Relaxed structures: Fm-3m LiF(100) on P42/nmc ZrO2(001)

9 cells of LiF(100) on 5 of ZrO2(001), with [01-1] along [120]; the film is strained by −4.4% and −4.4% in the plane and +3.5% along its normal. The learned potential PET-MAD placed the film on the substrate, for up to three pairs of terminations. DFT then relaxed up to 6 Å on each side of the interface, with the rest of the substrate held and the rest of the film rigid, and the same atoms of each slab alone.

The interface (81 F, 81 Li, 70 O and 35 Zr atoms), relaxed in r2SCAN+rVV10:
267
Lattice="3.5958 7.1917 0 -7.1917 3.5958 0 0 0 50.4" pbc="T T F"
O -5.412 3.603 6.836
O -1.817 3.603 6.836
O 1.779 3.603 6.836
O -1.817 7.199 6.836
O 1.779 7.199 6.836
Zr -1.815 1.804 7.784
Zr -5.41 5.4 7.784
Zr -1.815 5.4 7.784
Zr 1.781 5.4 7.784
Zr -1.815 8.995 7.784
O -3.612 1.808 8.721
O -0.016 1.808 8.721
O -3.612 5.404 8.721
O -0.016 5.404 8.721
O -3.612 9 8.721
O -5.41 3.605 9.453
O -1.815 3.605 9.453
O 1.781 3.605 9.453
O -1.815 7.201 9.453
O 1.781 7.201 9.453
Zr -3.615 3.597 10.423
Zr -0.019 3.597 10.423
Zr -3.615 7.193 10.423
Zr -0.019 7.193 10.423
Zr 3.577 7.193 10.423
O -0.006 1.799 11.429
O -3.602 5.395 11.429
O -0.006 5.395 11.429
O -3.602 8.991 11.429
O -0.006 8.991 11.429
O -5.395 3.596 12.033
O -1.799 3.596 12.033
O 1.796 3.596 12.033
O -1.8 7.192 12.033
O 1.796 7.192 12.033
Zr -1.798 1.798 13.043
Zr -5.394 5.394 13.043
Zr -1.798 5.394 13.043
Zr 1.798 5.394 13.043
Zr -1.798 8.99 13.043
O -3.596 1.798 14.084
O 0 1.798 14.084
O -3.596 5.394 14.084
O 0 5.394 14.084
O -3.596 8.99 14.084
O -5.394 3.596 14.602
O -1.798 3.596 14.602
O 1.798 3.596 14.602
O -1.798 7.192 14.602
O 1.798 7.192 14.602
Zr 0 0 15.643
Zr -3.596 3.596 15.643
Zr 0 3.596 15.643
Zr -3.596 7.192 15.643
Zr 0 7.192 15.643
O -3.596 1.798 16.684
O 0 1.798 16.684
O -3.596 5.394 16.684
O 0 5.394 16.684
O -3.596 8.99 16.684
O -5.394 3.596 17.203
O -1.798 3.596 17.203
O 1.798 3.596 17.203
O -1.798 7.192 17.203
O 1.798 7.192 17.203
Zr -1.798 1.798 18.244
Zr -5.394 5.394 18.244
Zr -1.798 5.394 18.244
Zr 1.798 5.394 18.244
Zr -1.798 8.99 18.244
O 0.002 1.802 19.265
O -3.594 5.405 19.273
O 0 5.388 19.26
O -3.596 8.988 19.266
O 0 8.985 19.256
O -5.397 3.605 19.798
O -1.797 3.594 19.811
O -5.386 7.188 19.859
O -1.796 7.19 19.877
O 1.794 7.197 19.861
Zr -7.181 3.612 20.848
Zr -3.604 3.59 20.819
Zr -0.01 3.589 20.841
Zr -3.598 7.169 20.884
Zr 0 7.215 20.884
O -3.627 1.823 21.82
O -0.024 1.805 21.84
O 0.043 5.392 21.846
O -3.564 5.363 21.869
O -3.587 8.991 21.851
O -5.389 3.604 22.406
O -1.766 3.602 22.452
O -5.352 7.145 22.55
O -1.772 7.186 22.607
O 1.827 7.237 22.577
Zr 1.824 5.39 23.407
Zr -1.692 1.879 23.517
Zr -5.263 5.321 23.503
Zr -1.717 5.35 23.502
Zr -1.804 9.051 23.476
O 0.131 1.831 24.445
O 0.023 8.811 24.364
O 0.091 5.373 24.46
O -3.482 5.644 24.481
O -3.665 8.973 24.483
F -5.269 3.538 24.986
F -1.898 3.568 25.124
Li -3.649 2.994 25.722
Li -0.283 4.614 26.245
Li 0.638 1.282 26.295
Li -3.136 6.014 26.399
Li -4.14 9.302 26.39
F 2.612 7.533 26.77
F -1.197 6.224 26.861
F 1.365 5.187 26.952
F -4.76 5.289 26.962
Li 0.726 6.935 27.003
F -3.392 7.741 27.048
F 0.01 2.921 27.078
F 0.112 8.877 27.074
Li -1.595 2.039 27.193
Li -1.576 7.987 27.218
Li -5.325 7.038 27.251
Li -4.672 5.132 28.889
F 0.714 6.994 28.98
F -1.686 2.195 29.071
Li 0.116 2.804 29.094
Li 1.314 5.203 29.081
Li -1.104 6.304 29.096
F -5.27 6.995 29.114
Li -3.471 7.593 29.101
F -1.663 8.19 29.076
Li 0.112 8.828 29.115
F -4.076 3.395 29.216
F -6.473 4.583 29.16
F -0.494 4.58 29.23
F -2.89 5.774 29.15
Li 2.562 7.548 29.154
F -4.05 9.391 29.191
Li -2.295 4.015 29.332
Li -2.272 10.016 29.327
Li -1.671 2.184 31.239
F 0.113 2.789 31.209
Li -4.082 3.41 31.222
F -2.275 3.982 31.239
Li -6.458 4.612 31.193
Li -0.464 4.591 31.201
F 1.32 5.197 31.201
Li -2.9 5.797 31.194
F -1.077 6.394 31.195
Li -5.271 6.975 31.177
Li 0.715 6.98 31.221
F -3.469 7.59 31.201
F 2.507 7.588 31.187
Li -1.675 8.17 31.235
F 0.125 8.776 31.186
Li -4.086 9.373 31.201
F -2.276 9.975 31.235
F -4.677 5.193 31.257
F -1.678 2.192 33.268
Li 0.12 2.791 33.268
F -4.075 3.39 33.268
Li -2.277 3.99 33.268
F -6.472 4.589 33.268
F -0.479 4.589 33.268
Li -4.675 5.188 33.268
Li 1.319 5.188 33.268
F -2.877 5.788 33.268
Li -1.079 6.387 33.268
F -5.274 6.986 33.268
F 0.719 6.986 33.268
Li -3.476 7.586 33.268
Li 2.517 7.586 33.268
F -1.678 8.185 33.268
Li 0.12 8.784 33.268
F -4.075 9.384 33.268
Li -2.277 9.983 33.268
Li -1.678 2.192 35.322
F 0.12 2.791 35.322
Li -4.075 3.39 35.322
F -2.277 3.99 35.322
Li -6.472 4.589 35.322
Li -0.479 4.589 35.322
F -4.675 5.188 35.322
F 1.319 5.188 35.322
Li -2.877 5.788 35.322
F -1.079 6.387 35.322
Li -5.274 6.986 35.322
Li 0.719 6.986 35.322
F -3.476 7.586 35.322
F 2.517 7.586 35.322
Li -1.678 8.185 35.322
F 0.12 8.784 35.322
Li -4.075 9.384 35.322
F -2.277 9.983 35.322
F -1.678 2.192 37.375
Li 0.12 2.791 37.375
F -4.075 3.39 37.375
Li -2.277 3.99 37.375
F -6.472 4.589 37.375
F -0.479 4.589 37.375
Li -4.675 5.188 37.375
Li 1.319 5.188 37.375
F -2.877 5.788 37.375
Li -1.079 6.387 37.375
F -5.274 6.986 37.375
F 0.719 6.986 37.375
Li -3.476 7.586 37.375
Li 2.517 7.586 37.375
F -1.678 8.185 37.375
Li 0.12 8.784 37.375
F -4.075 9.384 37.375
Li -2.277 9.983 37.375
Li -1.678 2.192 39.429
F 0.12 2.791 39.429
Li -4.075 3.39 39.429
F -2.277 3.99 39.429
Li -6.472 4.589 39.429
Li -0.479 4.589 39.429
F -4.675 5.188 39.429
F 1.319 5.188 39.429
Li -2.877 5.788 39.429
F -1.079 6.387 39.429
Li -5.274 6.986 39.429
Li 0.719 6.986 39.429
F -3.476 7.586 39.429
F 2.517 7.586 39.429
Li -1.678 8.185 39.429
F 0.12 8.784 39.429
Li -4.075 9.384 39.429
F -2.277 9.983 39.429
F -1.675 2.192 41.492
Li 0.122 2.791 41.494
F -4.072 3.391 41.492
Li -2.275 3.99 41.494
F -6.47 4.59 41.492
F -0.477 4.59 41.492
Li -4.672 5.188 41.494
Li 1.321 5.188 41.494
F -2.874 5.788 41.492
Li -1.076 6.387 41.494
F -5.271 6.987 41.492
F 0.722 6.987 41.492
Li -3.474 7.585 41.494
Li 2.519 7.585 41.494
F -1.675 8.185 41.492
Li 0.122 8.784 41.494
F -4.072 9.384 41.492
Li -2.275 9.983 41.494
Li -1.675 2.191 43.495
Li -4.072 3.389 43.495
Li -6.47 4.588 43.495
Li -0.477 4.588 43.495
Li -2.874 5.786 43.495
Li -5.271 6.985 43.495
Li 0.722 6.985 43.495
Li -1.675 8.184 43.495
Li -4.072 9.382 43.495
F 0.124 2.792 43.578
F -2.273 3.991 43.578
F -4.671 5.189 43.578
F 1.322 5.189 43.578
F -1.075 6.388 43.578
F -3.472 7.587 43.578
F 2.521 7.586 43.578
F 0.124 8.785 43.578
F -2.273 9.984 43.578

The strained slab of Fm-3m LiF(100) alone (81 F and 81 Li atoms), relaxed in r2SCAN+rVV10:
162
Lattice="3.5958 7.1917 0 -7.1917 3.5958 0 0 0 30.24" pbc="T T F"
Li -1.675 2.19 6.941
F 0.123 2.79 6.882
Li -4.073 3.39 6.941
F -2.275 3.988 6.884
Li -6.469 4.589 6.94
Li -0.477 4.588 6.94
F -4.672 5.187 6.881
F 1.321 5.187 6.883
Li -2.874 5.786 6.94
F -1.076 6.386 6.882
Li -5.271 6.984 6.94
Li 0.722 6.985 6.94
F -3.473 7.584 6.882
F 2.52 7.584 6.883
Li -1.675 8.183 6.941
F 0.123 8.783 6.883
Li -4.072 9.382 6.94
F -2.275 9.982 6.884
Li 0.122 2.79 8.947
Li -2.275 3.989 8.942
Li 1.321 5.187 8.945
Li -1.076 6.386 8.947
Li -3.474 7.584 8.947
Li 2.52 7.585 8.945
Li 0.122 8.783 8.945
Li -2.275 9.982 8.944
F -1.676 2.191 8.957
F -4.073 3.389 8.957
F -6.47 4.588 8.957
F -0.477 4.588 8.957
Li -4.673 5.188 8.952
F -2.874 5.786 8.957
F -5.271 6.985 8.957
F 0.722 6.985 8.957
F -1.676 8.184 8.957
F -4.073 9.382 8.957
Li -1.677 2.192 11.012
F 0.121 2.79 11.013
Li -4.074 3.389 11.009
F -2.276 3.989 11.013
Li -6.472 4.588 11.014
Li -0.478 4.588 11.013
F -4.673 5.188 11.012
F 1.32 5.188 11.013
Li -2.875 5.787 11.012
F -1.077 6.386 11.013
Li -5.272 6.987 11.013
Li 0.721 6.986 11.012
F -3.474 7.585 11.013
F 2.519 7.585 11.013
Li -1.676 8.184 11.013
F 0.122 8.783 11.012
Li -4.074 9.383 11.011
F -2.276 9.982 11.013
F -1.677 2.192 13.068
Li 0.121 2.791 13.068
F -4.075 3.39 13.068
Li -2.277 3.99 13.068
F -6.472 4.589 13.068
F -0.479 4.589 13.068
Li -4.674 5.188 13.068
Li 1.319 5.188 13.068
F -2.876 5.788 13.068
Li -1.078 6.387 13.068
F -5.273 6.986 13.068
F 0.72 6.986 13.068
Li -3.475 7.586 13.068
Li 2.518 7.586 13.068
F -1.677 8.185 13.068
Li 0.121 8.784 13.068
F -4.075 9.383 13.068
Li -2.277 9.983 13.068
Li -1.677 2.192 15.121
F 0.121 2.791 15.121
Li -4.075 3.39 15.121
F -2.277 3.99 15.121
Li -6.472 4.589 15.121
Li -0.479 4.589 15.121
F -4.674 5.188 15.121
F 1.319 5.188 15.121
Li -2.876 5.788 15.121
F -1.078 6.387 15.121
Li -5.273 6.986 15.121
Li 0.72 6.986 15.121
F -3.475 7.586 15.121
F 2.518 7.586 15.121
Li -1.677 8.185 15.121
F 0.121 8.784 15.121
Li -4.075 9.383 15.121
F -2.277 9.983 15.121
F -1.677 2.192 17.174
Li 0.121 2.791 17.174
F -4.075 3.39 17.174
Li -2.277 3.99 17.174
F -6.472 4.589 17.174
F -0.479 4.589 17.174
Li -4.674 5.188 17.174
Li 1.319 5.188 17.174
F -2.876 5.788 17.174
Li -1.078 6.387 17.174
F -5.273 6.986 17.174
F 0.72 6.986 17.174
Li -3.475 7.586 17.174
Li 2.518 7.586 17.174
F -1.677 8.185 17.174
Li 0.121 8.784 17.174
F -4.075 9.383 17.174
Li -2.277 9.983 17.174
Li -1.677 2.192 19.228
F 0.121 2.791 19.228
Li -4.075 3.39 19.228
F -2.277 3.99 19.228
Li -6.472 4.589 19.228
Li -0.479 4.589 19.228
F -4.674 5.188 19.228
F 1.319 5.188 19.228
Li -2.876 5.788 19.228
F -1.078 6.387 19.228
Li -5.273 6.986 19.228
Li 0.72 6.986 19.228
F -3.475 7.586 19.228
F 2.518 7.586 19.228
Li -1.677 8.185 19.228
F 0.121 8.784 19.228
Li -4.075 9.383 19.228
F -2.277 9.983 19.228
F -1.675 2.192 21.291
Li 0.123 2.791 21.293
F -4.072 3.391 21.291
Li -2.275 3.989 21.293
F -6.469 4.59 21.291
F -0.476 4.59 21.291
Li -4.672 5.188 21.293
Li 1.321 5.188 21.293
F -2.873 5.788 21.291
Li -1.076 6.387 21.293
F -5.271 6.987 21.291
F 0.723 6.987 21.291
Li -3.473 7.585 21.293
Li 2.52 7.585 21.293
F -1.675 8.185 21.291
Li 0.123 8.784 21.293
F -4.072 9.384 21.291
Li -2.275 9.983 21.293
Li -1.675 2.19 23.294
Li -4.072 3.389 23.294
Li -6.469 4.588 23.294
Li -0.476 4.588 23.294
Li -2.873 5.786 23.294
Li -5.271 6.985 23.294
Li 0.723 6.985 23.294
Li -1.675 8.183 23.294
Li -4.072 9.382 23.294
F 0.124 2.792 23.377
F -2.273 3.991 23.377
F -4.67 5.189 23.377
F 1.323 5.189 23.377
F -1.074 6.388 23.377
F -3.471 7.586 23.377
F 2.522 7.586 23.377
F 0.124 8.785 23.377
F -2.273 9.984 23.377
